Relaxed crystal structures

BaZr4Te8 (R-3m), relaxed in r2SCAN+rVV10:
{"group": "R-3m", "cell": {"a": 8.047, "c": 24.939}, "sites": [["Ba", "3a", 0, 0, 0], ["Zr", "3b", 0, 0, 0.5], ["Zr", "9d", 0.5, 0, 0.5], ["Te", "6c", 0, 0, 0.2375], ["Te", "18h", 0.1631, 0.8369, 0.5708]]}

BaZr4Te8 (P-3m1), relaxed in r2SCAN+rVV10:
{"group": "P-3m1", "cell": {"a": 8.028, "c": 8.516}, "sites": [["Ba", "1a", 0, 0, 0], ["Zr", "1b", 0, 0, 0.5], ["Zr", "3f", 0.5, 0, 0.5], ["Te", "6i", 0.169, 0.831, 0.2917], ["Te", "2d", "1/3", "2/3", 0.7075]]}

BiSc4Te3 (R3m), relaxed in r2SCAN+rVV10:
{"group": "R3m", "cell": {"a": 4.163, "c": 41.028}, "sites": [["Sc", "3a", 0, 0, 0], ["Sc", "3a", 0, 0, 0.0835], ["Sc", "3a", 0, 0, 0.1678], ["Sc", "3a", 0, 0, 0.5843], ["Te", "3a", 0, 0, 0.7086], ["Te", "3a", 0, 0, 0.4585], ["Te", "3a", 0, 0, 0.2926], ["Bi", "3a", 0, 0, 0.8757]]}

Sc4GeTe3 (R3m), relaxed in r2SCAN+rVV10:
{"group": "R3m", "cell": {"a": 4.069, "c": 40.506}, "sites": [["Sc", "3a", 0, 0, 0], ["Sc", "3a", 0, 0, 0.086], ["Sc", "3a", 0, 0, 0.1761], ["Sc", "3a", 0, 0, 0.5778], ["Te", "3a", 0, 0, 0.7096], ["Te", "3a", 0, 0, 0.4623], ["Te", "3a", 0, 0, 0.2907], ["Ge", "3a", 0, 0, 0.8765]]}
